Relaxed surfaces of Ti3CO2 (Fddd)

Miller indices refer to the conventional cell with roughly a = 6.1 Å, b = 8.6 Å, c = 18.3 Å. A slab's termination, or an adsorbate's site, needn't be the most stable one. Unless it was free, the lattice is the bulk crystal's, which may come from another functional.

A (103) slab with N added as an adsorbate (16 C, 1 N, 32 O and 48 Ti atoms), relaxed in RPBE with the first 48 atoms held:
97
Lattice="8.7043 0 0 0 13.0727 0 0 0 21.448" pbc="T T F"
C 1.069 1.036 5.993
C 5.428 5.401 6.014
C 3.283 7.572 5.993
C 7.628 11.938 6.014
O 5.426 1.026 6.237
O 3.291 3.154 6.205
O 7.563 3.226 6.21
O 1.081 5.403 6.15
O 7.631 7.563 6.237
O 1.061 9.69 6.205
O 5.493 9.762 6.21
O 3.271 11.939 6.15
Ti 7.716 0.916 6.313
Ti 1.107 3.102 6.335
Ti 7.498 5.443 6.348
Ti 3.342 5.501 6.329
Ti 5.34 7.452 6.313
Ti 3.245 9.639 6.335
Ti 1.011 12.037 6.329
Ti 5.558 11.979 6.348
Ti 3.082 0.985 6.35
Ti 5.416 3.396 6.368
Ti 1.27 7.521 6.35
Ti 7.64 9.933 6.368
Ti 1.106 1.087 8.236
Ti 3.246 7.623 8.236
Ti 1.001 5.286 8.339
Ti 5.499 5.362 8.256
Ti 3.351 11.822 8.339
Ti 7.558 11.899 8.256
O 3.278 1.023 8.416
O 7.619 1.026 8.407
C 1.085 3.191 8.375
O 5.434 3.174 8.407
Ti 7.707 3.316 8.356
O 3.276 5.398 8.437
C 7.608 5.383 8.387
O 1.074 7.56 8.416
O 5.437 7.562 8.407
C 3.267 9.727 8.375
O 7.622 9.711 8.407
Ti 5.349 9.852 8.356
O 1.077 11.934 8.437
C 5.449 11.919 8.387
Ti 5.448 0.911 8.472
Ti 3.174 3.215 8.479
Ti 7.608 7.447 8.472
Ti 1.178 9.751 8.479
O 1.085 0.978 10.509
Ti 1.185 3.171 10.469
O 7.625 3.206 10.538
O 5.439 5.345 10.521
Ti 7.613 5.465 10.482
C 7.597 7.533 10.549
Ti 3.172 9.678 10.466
O 5.424 9.731 10.541
O 3.284 11.884 10.535
O 7.621 11.887 10.539
Ti 5.447 11.997 10.478
C 5.453 0.991 10.56
Ti 3.35 1.095 10.613
Ti 5.352 3.064 10.588
C 3.266 3.201 10.57
O 1.078 5.356 10.566
O 3.25 7.517 10.559
Ti 0.984 7.648 10.591
Ti 7.69 9.602 10.579
C 1.077 9.728 10.565
Ti 7.569 1.014 10.688
Ti 5.49 7.536 10.694
Ti 1.112 11.825 10.704
Ti 3.257 5.304 10.79
Ti 1.02 0.867 12.617
Ti 5.578 0.917 12.597
Ti 7.652 2.954 12.578
Ti 3.303 3.166 12.612
Ti 5.418 5.428 12.619
Ti 7.518 7.483 12.582
Ti 5.448 9.512 12.585
Ti 1.099 9.808 12.595
Ti 3.09 11.908 12.596
Ti 7.724 11.983 12.629
O 5.535 3.112 12.741
O 7.685 5.345 12.692
O 1.002 7.584 12.668
O 3.287 9.729 12.717
O 7.566 9.688 12.74
O 5.432 11.874 12.712
O 3.282 0.959 12.806
O 1.075 3.188 12.765
Ti 1.259 5.363 12.751
Ti 3.332 7.338 12.773
C 7.641 0.953 12.929
C 5.436 7.497 12.921
C 1.079 11.872 12.948
C 3.393 5.201 13.158
N 2.576 5.959 14.025

A (103) slab with N added as an adsorbate (16 C, 1 N, 32 O and 48 Ti atoms), relaxed in RPBE with the first 48 atoms held:
97
Lattice="8.7043 0 0 0 13.0727 0 0 0 21.448" pbc="T T F"
C 1.069 1.036 5.993
C 5.428 5.401 6.014
C 3.283 7.572 5.993
C 7.628 11.938 6.014
O 5.426 1.026 6.237
O 3.291 3.154 6.205
O 7.563 3.226 6.21
O 1.081 5.403 6.15
O 7.631 7.563 6.237
O 1.061 9.69 6.205
O 5.493 9.762 6.21
O 3.271 11.939 6.15
Ti 7.716 0.916 6.313
Ti 1.107 3.102 6.335
Ti 7.498 5.443 6.348
Ti 3.342 5.501 6.329
Ti 5.34 7.452 6.313
Ti 3.245 9.639 6.335
Ti 1.011 12.037 6.329
Ti 5.558 11.979 6.348
Ti 3.082 0.985 6.35
Ti 5.416 3.396 6.368
Ti 1.27 7.521 6.35
Ti 7.64 9.933 6.368
Ti 1.106 1.087 8.236
Ti 3.246 7.623 8.236
Ti 1.001 5.286 8.339
Ti 5.499 5.362 8.256
Ti 3.351 11.822 8.339
Ti 7.558 11.899 8.256
O 3.278 1.023 8.416
O 7.619 1.026 8.407
C 1.085 3.191 8.375
O 5.434 3.174 8.407
Ti 7.707 3.316 8.356
O 3.276 5.398 8.437
C 7.608 5.383 8.387
O 1.074 7.56 8.416
O 5.437 7.562 8.407
C 3.267 9.727 8.375
O 7.622 9.711 8.407
Ti 5.349 9.852 8.356
O 1.077 11.934 8.437
C 5.449 11.919 8.387
Ti 5.448 0.911 8.472
Ti 3.174 3.215 8.479
Ti 7.608 7.447 8.472
Ti 1.178 9.751 8.479
O 1.066 0.996 10.533
O 7.6 3.148 10.469
Ti 1.162 3.177 10.475
O 1.096 5.363 10.508
O 5.422 5.351 10.528
Ti 7.607 5.423 10.517
O 3.274 7.514 10.529
Ti 3.176 9.699 10.47
O 5.437 9.745 10.542
O 7.613 11.906 10.543
Ti 5.455 12.014 10.496
C 5.443 1.007 10.563
Ti 3.372 1.097 10.61
Ti 7.514 1.055 10.643
Ti 5.366 3.064 10.618
C 3.265 3.182 10.581
C 7.608 7.508 10.571
Ti 0.998 7.623 10.608
Ti 7.696 9.583 10.589
C 1.085 9.725 10.575
O 3.264 11.898 10.552
Ti 3.25 5.279 10.698
Ti 5.502 7.55 10.687
Ti 1.082 11.841 10.723
Ti 0.99 0.866 12.615
Ti 5.562 0.948 12.597
Ti 3.224 3.302 12.625
Ti 1.167 5.361 12.575
Ti 5.392 5.433 12.628
Ti 3.336 7.385 12.628
Ti 7.528 7.375 12.62
Ti 5.441 9.499 12.585
Ti 1.083 9.82 12.615
Ti 3.067 11.915 12.612
Ti 7.742 11.957 12.627
O 5.428 3.123 12.725
O 1.092 3.188 12.715
N 7.625 5.327 12.68
O 7.552 9.726 12.738
O 3.31 9.769 12.73
O 5.426 11.917 12.706
O 3.256 0.959 12.759
C 7.618 1.007 12.782
O 1.09 7.537 12.777
C 3.257 5.343 12.913
C 5.432 7.494 12.914
C 1.066 11.883 12.967
Ti 7.655 3.229 13.27
O 7.657 3.299 14.913

A (010) slab with H added as an adsorbate (8 C, 1 H, 16 O and 24 Ti atoms), relaxed in r2SCAN with the first 24 atoms held:
49
Lattice="6.1026 0 0 -3.0513 9.084 0 0 0 21.326" pbc="T T F"
C 0.786 5.305 5.959
C 0.74 8.321 5.959
O 0.734 2.269 6.194
O 3.843 2.273 6.194
O 3.85 5.269 6.208
O -2.324 8.357 6.208
Ti 5.206 0.628 6.333
Ti 2.335 0.675 6.316
Ti -0.629 3.914 6.333
Ti 2.242 3.867 6.316
Ti -0.627 6.808 6.277
Ti 2.153 6.818 6.277
Ti 0.782 5.236 8.189
Ti 0.744 8.39 8.189
C 2.284 0.745 8.342
Ti 0.892 2.276 8.303
Ti 3.685 2.266 8.303
C 2.293 3.797 8.342
O 5.344 0.803 8.399
O -0.767 3.739 8.399
Ti 3.76 5.234 8.409
O -0.75 6.811 8.353
O 2.276 6.815 8.353
Ti -2.234 8.392 8.409
Ti 2.227 0.68 10.405
Ti 2.346 3.843 10.417
O 0.763 5.333 10.444
O 3.827 2.247 10.483
O 0.756 2.278 10.457
C 3.808 5.292 10.484
Ti -0.901 6.816 10.513
Ti 2.414 6.829 10.513
C -2.285 8.328 10.485
O 0.761 8.305 10.471
Ti 5.392 0.688 10.606
Ti -0.793 3.836 10.63
Ti 0.635 2.29 12.533
Ti 0.626 5.182 12.508
Ti 3.861 5.208 12.509
Ti -2.32 8.405 12.517
O 2.346 0.72 12.58
Ti 3.959 2.269 12.556
O 2.257 3.823 12.621
O -0.754 6.789 12.573
O 2.254 6.816 12.59
Ti 0.894 8.437 12.741
C 5.364 0.767 12.819
C -0.78 3.782 12.852
H 0.726 8.215 14.466

A (010) slab with H added as an adsorbate (8 C, 1 H, 16 O and 24 Ti atoms), relaxed in r2SCAN with the first 24 atoms held:
49
Lattice="6.1026 0 0 -3.0513 9.084 0 0 0 21.326" pbc="T T F"
C 0.786 5.305 5.959
C 0.74 8.321 5.959
O 0.734 2.269 6.194
O 3.843 2.273 6.194
O 3.85 5.269 6.208
O -2.324 8.357 6.208
Ti 5.206 0.628 6.333
Ti 2.335 0.675 6.316
Ti -0.629 3.914 6.333
Ti 2.242 3.867 6.316
Ti -0.627 6.808 6.277
Ti 2.153 6.818 6.277
Ti 0.782 5.236 8.189
Ti 0.744 8.39 8.189
C 2.284 0.745 8.342
Ti 0.892 2.276 8.303
Ti 3.685 2.266 8.303
C 2.293 3.797 8.342
O 5.344 0.803 8.399
O -0.767 3.739 8.399
Ti 3.76 5.234 8.409
O -0.75 6.811 8.353
O 2.276 6.815 8.353
Ti -2.234 8.392 8.409
Ti 2.214 0.693 10.396
Ti 2.363 3.849 10.396
O 0.771 5.329 10.437
O 0.755 8.297 10.437
C 3.814 5.289 10.472
Ti -0.898 6.805 10.507
Ti 2.424 6.821 10.507
C -2.288 8.337 10.472
O 0.758 2.282 10.562
O 3.819 2.26 10.562
Ti 5.375 0.711 10.669
Ti -0.798 3.832 10.669
O 2.367 0.588 12.469
O 2.21 3.954 12.469
Ti 0.572 5.178 12.505
Ti 3.842 5.214 12.503
Ti -2.316 8.412 12.503
Ti 0.954 8.448 12.505
O -0.739 6.802 12.614
O 2.265 6.824 12.614
Ti 0.705 2.285 12.737
Ti 3.872 2.257 12.737
C 5.383 0.78 12.906
C -0.806 3.762 12.906
H 2.288 2.271 14.116

A (010) slab (8 C, 16 O and 24 Ti atoms), relaxed in HSE06+D4 with the first 24 atoms held:
48
Lattice="6.1026 0 0 -3.0513 9.084 0 0 0 21.326" pbc="T T F"
C 0.786 5.305 5.959
C 0.74 8.321 5.959
O 0.734 2.269 6.194
O 3.843 2.273 6.194
O 3.85 5.269 6.208
O -2.324 8.357 6.208
Ti 5.206 0.628 6.333
Ti 2.335 0.675 6.316
Ti -0.629 3.914 6.333
Ti 2.242 3.867 6.316
Ti -0.627 6.808 6.277
Ti 2.153 6.818 6.277
Ti 0.782 5.236 8.189
Ti 0.744 8.39 8.189
C 2.284 0.745 8.342
Ti 0.892 2.276 8.303
Ti 3.685 2.266 8.303
C 2.293 3.797 8.342
O 5.344 0.803 8.399
O -0.767 3.739 8.399
Ti 3.76 5.234 8.409
O -0.75 6.811 8.353
O 2.276 6.815 8.353
Ti -2.234 8.392 8.409
Ti 2.214 0.676 10.366
O 0.753 2.272 10.443
O 3.824 2.27 10.443
Ti 2.363 3.866 10.366
O 0.775 5.358 10.404
O 0.751 8.269 10.404
C 3.819 5.279 10.452
Ti -0.919 6.814 10.475
Ti 2.445 6.812 10.475
C -2.293 8.347 10.452
Ti 5.331 0.669 10.626
Ti -0.754 3.873 10.626
Ti 0.592 5.144 12.448
Ti 0.933 8.482 12.448
Ti 3.973 2.247 12.497
Ti 0.604 2.295 12.497
Ti 3.846 5.196 12.453
Ti -2.321 8.43 12.453
O 2.354 0.704 12.558
O 2.223 3.838 12.558
O -0.74 6.794 12.552
O 2.266 6.832 12.552
C 5.392 0.77 12.835
C -0.815 3.772 12.835

A (010) slab with H added as an adsorbate (8 C, 1 H, 16 O and 24 Ti atoms), relaxed in HSE06+D4 with the first 24 atoms held:
49
Lattice="6.1026 0 0 -3.0513 9.084 0 0 0 21.326" pbc="T T F"
C 0.786 5.305 5.959
C 0.74 8.321 5.959
O 0.734 2.269 6.194
O 3.843 2.273 6.194
O 3.85 5.269 6.208
O -2.324 8.357 6.208
Ti 5.206 0.628 6.333
Ti 2.335 0.675 6.316
Ti -0.629 3.914 6.333
Ti 2.242 3.867 6.316
Ti -0.627 6.808 6.277
Ti 2.153 6.818 6.277
Ti 0.782 5.236 8.189
Ti 0.744 8.39 8.189
C 2.284 0.745 8.342
Ti 0.892 2.276 8.303
Ti 3.685 2.266 8.303
C 2.293 3.797 8.342
O 5.344 0.803 8.399
O -0.767 3.739 8.399
Ti 3.76 5.234 8.409
O -0.75 6.811 8.353
O 2.276 6.815 8.353
Ti -2.234 8.392 8.409
Ti 2.221 0.655 10.353
O 0.763 2.289 10.425
Ti 2.361 3.851 10.353
O 0.769 5.326 10.429
O 3.82 2.248 10.466
C 3.81 5.29 10.451
Ti -0.93 6.827 10.464
Ti 2.431 6.818 10.467
C -2.301 8.334 10.454
O 0.744 8.299 10.455
Ti 5.389 0.684 10.602
Ti -0.782 3.869 10.617
Ti 3.844 5.184 12.449
O 2.353 0.712 12.518
Ti 0.598 2.256 12.481
Ti 3.975 2.26 12.51
O 2.223 3.847 12.542
Ti 0.58 5.15 12.467
O -0.77 6.739 12.506
O 2.254 6.846 12.503
Ti -2.328 8.421 12.46
Ti 0.91 8.456 12.668
C 5.359 0.758 12.817
C -0.802 3.766 12.822
H 0.731 8.207 14.384

A (103) slab with H added as an adsorbate (16 C, 1 H, 32 O and 48 Ti atoms), relaxed in r2SCAN with the first 48 atoms held:
97
Lattice="8.5943 0 0 0 12.8963 0 0 0 21.3424" pbc="T T F"
C 7.536 1.088 5.951
C 3.226 5.388 5.982
C 5.355 7.536 5.951
C 1.071 11.836 5.982
O 7.529 5.377 6.148
O 5.363 11.825 6.148
O 1.125 3.23 6.215
O 5.343 3.178 6.223
O 7.548 9.627 6.223
O 3.172 9.678 6.215
Ti 0.976 0.974 6.287
Ti 5.548 1.029 6.329
O 3.248 1.084 6.25
Ti 7.504 3.127 6.313
Ti 1.18 5.423 6.326
Ti 5.3 5.481 6.3
Ti 3.321 7.422 6.287
O 1.049 7.532 6.25
Ti 7.343 7.477 6.329
Ti 5.388 9.576 6.313
Ti 3.118 11.871 6.326
Ti 7.591 11.929 6.3
Ti 3.248 3.403 6.352
Ti 1.049 9.852 6.352
Ti 7.501 1.107 8.187
Ti 3.175 5.339 8.212
Ti 5.391 7.556 8.187
Ti 1.122 11.787 8.212
C 7.52 3.198 8.327
Ti 0.988 3.32 8.33
Ti 7.597 5.28 8.307
C 1.083 5.367 8.343
C 5.371 9.646 8.327
Ti 3.309 9.768 8.33
Ti 5.295 11.728 8.307
C 3.214 11.815 8.343
Ti 3.212 0.962 8.432
O 1.072 1.07 8.367
O 5.354 1.066 8.376
O 3.225 3.178 8.376
Ti 5.452 3.23 8.443
O 5.364 5.378 8.403
Ti 1.085 7.41 8.432
O 3.225 7.518 8.367
O 7.538 7.514 8.376
O 1.072 9.626 8.376
Ti 7.44 9.678 8.443
O 7.528 11.826 8.403
O 7.529 1.023 10.448
Ti 7.441 3.186 10.397
Ti 1.072 5.431 10.411
Ti 5.45 9.617 10.403
Ti 3.214 11.88 10.415
C 3.213 1.033 10.5
Ti 5.296 1.123 10.536
Ti 3.31 3.087 10.518
O 1.074 3.21 10.464
C 5.376 3.195 10.512
O 3.219 5.325 10.455
O 7.528 5.338 10.5
C 1.091 7.476 10.502
O 5.376 7.459 10.455
Ti 7.612 7.565 10.516
Ti 0.999 9.522 10.517
C 7.524 9.64 10.514
O 3.227 9.666 10.466
O 1.071 11.774 10.473
O 5.357 11.784 10.466
Ti 1.121 1.058 10.631
Ti 5.384 5.276 10.639
Ti 3.178 7.501 10.625
Ti 7.502 11.727 10.65
Ti 7.597 0.92 12.542
Ti 3.12 0.971 12.517
Ti 1.055 3.006 12.497
Ti 5.375 3.27 12.533
O 1.092 5.29 12.53
Ti 3.324 5.409 12.537
Ti 1.179 7.389 12.519
Ti 3.23 9.436 12.493
Ti 7.516 9.713 12.526
Ti 5.546 11.791 12.51
O 3.186 3.16 12.64
O 7.539 3.206 12.592
Ti 5.296 7.354 12.553
O 7.52 7.443 12.626
O 1.12 9.607 12.636
O 5.344 9.662 12.622
O 3.244 11.756 12.594
Ti 0.98 11.873 12.553
O 5.353 1.007 12.68
Ti 7.367 5.343 12.737
C 3.225 7.447 12.847
C 1.073 1.011 12.855
C 5.362 5.308 12.866
C 7.536 11.759 12.876
H 7.663 5.336 14.468

A (103) slab with H added as an adsorbate (16 C, 1 H, 32 O and 48 Ti atoms), relaxed in r2SCAN with the first 48 atoms held:
97
Lattice="8.5943 0 0 0 12.8963 0 0 0 21.3424" pbc="T T F"
C 7.536 1.088 5.951
C 3.226 5.388 5.982
C 5.355 7.536 5.951
C 1.071 11.836 5.982
O 7.529 5.377 6.148
O 5.363 11.825 6.148
O 1.125 3.23 6.215
O 5.343 3.178 6.223
O 7.548 9.627 6.223
O 3.172 9.678 6.215
Ti 0.976 0.974 6.287
Ti 5.548 1.029 6.329
O 3.248 1.084 6.25
Ti 7.504 3.127 6.313
Ti 1.18 5.423 6.326
Ti 5.3 5.481 6.3
Ti 3.321 7.422 6.287
O 1.049 7.532 6.25
Ti 7.343 7.477 6.329
Ti 5.388 9.576 6.313
Ti 3.118 11.871 6.326
Ti 7.591 11.929 6.3
Ti 3.248 3.403 6.352
Ti 1.049 9.852 6.352
Ti 7.501 1.107 8.187
Ti 3.175 5.339 8.212
Ti 5.391 7.556 8.187
Ti 1.122 11.787 8.212
C 7.52 3.198 8.327
Ti 0.988 3.32 8.33
Ti 7.597 5.28 8.307
C 1.083 5.367 8.343
C 5.371 9.646 8.327
Ti 3.309 9.768 8.33
Ti 5.295 11.728 8.307
C 3.214 11.815 8.343
Ti 3.212 0.962 8.432
O 1.072 1.07 8.367
O 5.354 1.066 8.376
O 3.225 3.178 8.376
Ti 5.452 3.23 8.443
O 5.364 5.378 8.403
Ti 1.085 7.41 8.432
O 3.225 7.518 8.367
O 7.538 7.514 8.376
O 1.072 9.626 8.376
Ti 7.44 9.678 8.443
O 7.528 11.826 8.403
Ti 7.444 3.147 10.39
Ti 1.086 5.431 10.413
O 5.369 7.461 10.441
Ti 5.452 9.62 10.407
Ti 3.214 11.881 10.414
C 3.208 1.03 10.494
O 7.519 1.019 10.456
Ti 5.285 1.118 10.524
Ti 3.306 3.075 10.52
O 1.072 3.217 10.468
C 5.372 3.192 10.517
O 3.23 5.324 10.477
O 7.539 5.331 10.472
C 1.087 7.478 10.499
Ti 7.599 7.577 10.533
Ti 0.996 9.528 10.511
O 3.229 9.668 10.464
C 7.526 9.653 10.509
O 1.072 11.778 10.48
O 5.354 11.788 10.475
Ti 1.116 1.054 10.629
Ti 3.182 7.506 10.626
Ti 5.396 5.279 10.651
Ti 7.502 11.739 10.654
Ti 3.131 0.963 12.509
Ti 1.072 2.984 12.502
Ti 5.412 3.257 12.536
Ti 7.355 5.354 12.509
Ti 1.189 7.415 12.513
Ti 5.307 7.363 12.537
Ti 3.249 9.439 12.489
Ti 7.523 9.703 12.524
Ti 5.565 11.782 12.523
O 5.36 0.984 12.606
O 3.185 3.153 12.64
O 7.572 3.236 12.561
O 1.066 5.313 12.59
Ti 3.331 5.417 12.555
O 1.127 9.605 12.634
O 5.355 9.656 12.637
O 3.246 11.749 12.588
Ti 0.994 11.857 12.561
O 7.544 7.457 12.687
Ti 7.588 0.932 12.802
C 1.083 0.998 12.84
C 5.367 5.306 12.878
C 3.236 7.45 12.853
C 7.552 11.748 12.872
H 7.28 1.291 14.499

A (010) slab with S added as an adsorbate (8 C, 16 O, 1 S and 24 Ti atoms), relaxed in r2SCAN with the first 24 atoms held:
49
Lattice="6.1026 0 0 -3.0513 9.084 0 0 0 21.326" pbc="T T F"
C 0.786 5.305 5.959
C 0.74 8.321 5.959
O 0.734 2.27 6.194
O 3.843 2.272 6.194
O 3.85 5.269 6.209
O -2.324 8.357 6.209
Ti 5.206 0.628 6.333
Ti 2.335 0.675 6.316
Ti -0.629 3.914 6.333
Ti 2.242 3.867 6.316
Ti -0.627 6.808 6.277
Ti 2.153 6.818 6.277
Ti 0.782 5.236 8.189
Ti 0.744 8.39 8.189
C 2.284 0.745 8.342
Ti 0.892 2.276 8.303
Ti 3.685 2.266 8.303
C 2.293 3.797 8.342
O 5.344 0.803 8.399
O -0.767 3.739 8.399
Ti 3.76 5.234 8.409
O -0.75 6.811 8.353
O 2.276 6.815 8.353
Ti -2.234 8.392 8.409
Ti 2.241 0.662 10.418
Ti 2.345 3.846 10.413
O 0.775 8.314 10.423
O 3.831 2.246 10.485
O 0.757 2.263 10.477
O 0.764 5.329 10.46
C 3.813 5.293 10.493
Ti -0.894 6.829 10.496
Ti 2.408 6.84 10.524
C -2.282 8.322 10.485
Ti 5.4 0.66 10.555
Ti -0.781 3.825 10.65
Ti 0.648 2.342 12.543
Ti 3.972 2.257 12.548
Ti 0.634 5.179 12.531
Ti 3.874 5.204 12.526
O -0.709 6.813 12.53
Ti -2.298 8.409 12.514
O 2.352 0.721 12.551
O 2.258 3.824 12.625
O 2.266 6.829 12.573
C 5.366 0.749 12.7
C -0.785 3.778 12.873
Ti 0.845 8.371 13.087
S 0.629 8.178 15.179

A (010) slab with S added as an adsorbate (8 C, 16 O, 1 S and 24 Ti atoms), relaxed in r2SCAN with the first 24 atoms held:
49
Lattice="6.1026 0 0 -3.0513 9.084 0 0 0 21.326" pbc="T T F"
C 0.786 5.305 5.959
C 0.74 8.321 5.959
O 0.734 2.27 6.194
O 3.843 2.272 6.194
O 3.85 5.269 6.209
O -2.324 8.357 6.209
Ti 5.206 0.628 6.333
Ti 2.335 0.675 6.316
Ti -0.629 3.914 6.333
Ti 2.242 3.867 6.316
Ti -0.627 6.808 6.277
Ti 2.153 6.818 6.277
Ti 0.782 5.236 8.189
Ti 0.744 8.39 8.189
C 2.284 0.745 8.342
Ti 0.892 2.276 8.303
Ti 3.685 2.266 8.303
C 2.293 3.797 8.342
O 5.344 0.803 8.399
O -0.767 3.739 8.399
Ti 3.76 5.234 8.409
O -0.75 6.811 8.353
O 2.276 6.815 8.353
Ti -2.234 8.392 8.409
Ti 2.23 0.686 10.42
Ti 2.346 3.856 10.42
O 3.815 2.241 10.485
O 0.762 2.301 10.485
O 0.76 5.31 10.544
C 3.818 5.291 10.475
Ti -0.904 6.811 10.462
Ti 2.43 6.815 10.462
C -2.292 8.335 10.475
O 0.765 8.316 10.544
Ti 5.387 0.712 10.636
Ti -0.81 3.83 10.636
O -0.838 6.8 12.421
O 2.364 6.826 12.421
Ti 3.836 5.213 12.502
Ti -2.311 8.413 12.502
O 2.356 0.686 12.609
Ti 3.966 2.243 12.566
Ti 0.611 2.299 12.566
O 2.221 3.856 12.609
Ti 0.621 5.311 12.826
Ti 0.904 8.315 12.826
C 5.348 0.73 12.854
C -0.772 3.812 12.854
S 0.763 6.813 14.707

A (103) slab with S added as an adsorbate (16 C, 32 O, 1 S and 48 Ti atoms), relaxed in r2SCAN with the first 48 atoms held:
97
Lattice="8.5943 0 0 0 12.8963 0 0 0 21.3424" pbc="T T F"
C 7.536 1.088 5.951
C 3.226 5.388 5.982
C 5.355 7.536 5.951
C 1.071 11.836 5.982
O 7.529 5.377 6.148
O 5.363 11.825 6.148
O 1.125 3.23 6.215
O 5.343 3.178 6.223
O 7.548 9.627 6.223
O 3.172 9.678 6.215
Ti 0.976 0.974 6.287
Ti 5.548 1.029 6.329
O 3.248 1.084 6.25
Ti 7.504 3.127 6.313
Ti 1.18 5.423 6.326
Ti 5.3 5.481 6.3
Ti 3.321 7.422 6.287
O 1.049 7.532 6.25
Ti 7.343 7.477 6.329
Ti 5.388 9.576 6.313
Ti 3.118 11.871 6.326
Ti 7.591 11.929 6.3
Ti 3.248 3.403 6.352
Ti 1.049 9.852 6.352
Ti 7.501 1.107 8.187
Ti 3.175 5.339 8.212
Ti 5.391 7.556 8.187
Ti 1.122 11.787 8.212
C 7.52 3.198 8.327
Ti 0.988 3.32 8.33
Ti 7.597 5.28 8.307
C 1.083 5.367 8.343
C 5.371 9.646 8.327
Ti 3.309 9.768 8.33
Ti 5.295 11.728 8.307
C 3.214 11.815 8.343
Ti 3.212 0.962 8.432
O 1.072 1.07 8.367
O 5.354 1.066 8.376
O 3.225 3.178 8.376
Ti 5.452 3.23 8.443
O 5.364 5.378 8.403
Ti 1.085 7.41 8.432
O 3.225 7.518 8.367
O 7.538 7.514 8.376
O 1.072 9.626 8.376
Ti 7.44 9.678 8.443
O 7.528 11.826 8.403
Ti 7.423 3.18 10.366
O 3.239 5.34 10.446
Ti 1.095 5.432 10.395
Ti 5.462 9.612 10.41
Ti 3.216 11.896 10.421
O 7.528 1.03 10.466
C 3.204 1.05 10.511
Ti 5.274 1.122 10.54
Ti 3.29 3.096 10.532
C 5.358 3.193 10.505
O 5.407 7.448 10.465
C 1.114 7.483 10.496
Ti 7.628 7.559 10.535
Ti 1.006 9.534 10.515
C 7.533 9.636 10.518
O 3.24 9.678 10.47
O 1.077 11.774 10.455
O 5.364 11.79 10.471
Ti 1.13 1.056 10.632
O 1.06 3.195 10.56
Ti 5.388 5.271 10.648
O 7.55 5.317 10.591
Ti 3.207 7.509 10.621
Ti 7.511 11.724 10.647
O 7.477 3.09 12.404
O 1.192 5.359 12.419
Ti 3.104 1.002 12.535
Ti 5.387 3.261 12.529
Ti 3.357 5.419 12.543
Ti 1.217 7.399 12.508
Ti 3.257 9.447 12.495
Ti 7.538 9.717 12.534
Ti 5.555 11.79 12.515
Ti 0.994 11.89 12.543
Ti 7.611 0.914 12.56
O 3.183 3.166 12.639
Ti 5.338 7.341 12.562
O 1.141 9.614 12.629
O 5.367 9.664 12.631
O 3.243 11.773 12.598
O 5.35 0.994 12.657
O 7.576 7.403 12.654
Ti 0.953 3.108 12.779
Ti 7.466 5.229 12.816
C 3.27 7.459 12.839
C 1.061 1.059 12.858
C 5.426 5.298 12.87
C 7.547 11.755 12.869
S 8.532 4.219 14.711

A (103) slab with S added as an adsorbate (16 C, 32 O, 1 S and 48 Ti atoms), relaxed in r2SCAN with the first 48 atoms held:
97
Lattice="8.5943 0 0 0 12.8963 0 0 0 21.3424" pbc="T T F"
C 7.536 1.088 5.951
C 3.226 5.388 5.982
C 5.355 7.536 5.951
C 1.071 11.836 5.982
O 7.529 5.377 6.148
O 5.363 11.825 6.148
O 1.125 3.23 6.215
O 5.343 3.178 6.223
O 7.548 9.627 6.223
O 3.172 9.678 6.215
Ti 0.976 0.974 6.287
Ti 5.548 1.029 6.329
O 3.248 1.084 6.25
Ti 7.504 3.127 6.313
Ti 1.18 5.423 6.326
Ti 5.3 5.481 6.3
Ti 3.321 7.422 6.287
O 1.049 7.532 6.25
Ti 7.343 7.477 6.329
Ti 5.388 9.576 6.313
Ti 3.118 11.871 6.326
Ti 7.591 11.929 6.3
Ti 3.248 3.403 6.352
Ti 1.049 9.852 6.352
Ti 7.501 1.107 8.187
Ti 3.175 5.339 8.212
Ti 5.391 7.556 8.187
Ti 1.122 11.787 8.212
C 7.52 3.198 8.327
Ti 0.988 3.32 8.33
Ti 7.597 5.28 8.307
C 1.083 5.367 8.343
C 5.371 9.646 8.327
Ti 3.309 9.768 8.33
Ti 5.295 11.728 8.307
C 3.214 11.815 8.343
Ti 3.212 0.962 8.432
O 1.072 1.07 8.367
O 5.354 1.066 8.376
O 3.225 3.178 8.376
Ti 5.452 3.23 8.443
O 5.364 5.378 8.403
Ti 1.085 7.41 8.432
O 3.225 7.518 8.367
O 7.538 7.514 8.376
O 1.072 9.626 8.376
Ti 7.44 9.678 8.443
O 7.528 11.826 8.403
Ti 7.437 3.175 10.405
Ti 1.082 5.432 10.418
Ti 5.452 9.656 10.402
Ti 3.247 11.88 10.402
C 3.202 1.03 10.507
O 7.515 1.008 10.456
Ti 5.289 1.112 10.525
Ti 3.302 3.077 10.511
O 1.066 3.207 10.48
C 5.368 3.187 10.515
O 3.224 5.328 10.474
O 7.526 5.348 10.465
C 1.082 7.485 10.503
O 5.359 7.474 10.462
Ti 7.592 7.58 10.541
Ti 0.986 9.543 10.529
C 7.515 9.638 10.507
O 3.221 9.658 10.473
O 1.076 11.767 10.468
O 5.375 11.79 10.479
Ti 1.103 1.037 10.647
Ti 5.385 5.27 10.645
Ti 3.176 7.508 10.636
Ti 7.494 11.696 10.588
Ti 3.121 0.95 12.529
Ti 7.601 0.913 12.542
Ti 1.064 2.986 12.51
Ti 5.368 3.267 12.531
Ti 7.342 5.343 12.51
Ti 1.177 7.423 12.522
Ti 3.246 9.463 12.519
Ti 7.504 9.717 12.526
O 3.235 11.745 12.505
Ti 1.007 11.889 12.548
O 5.36 0.977 12.606
O 3.177 3.163 12.634
O 7.544 3.217 12.628
O 1.052 5.309 12.593
Ti 3.31 5.43 12.554
Ti 5.284 7.37 12.551
O 1.098 9.612 12.643
O 5.349 9.648 12.564
O 7.53 7.448 12.674
C 7.502 11.767 12.74
C 1.069 1.008 12.87
C 5.35 5.313 12.866
C 3.221 7.464 12.858
Ti 5.431 11.794 13.088
S 5.089 11.717 15.185
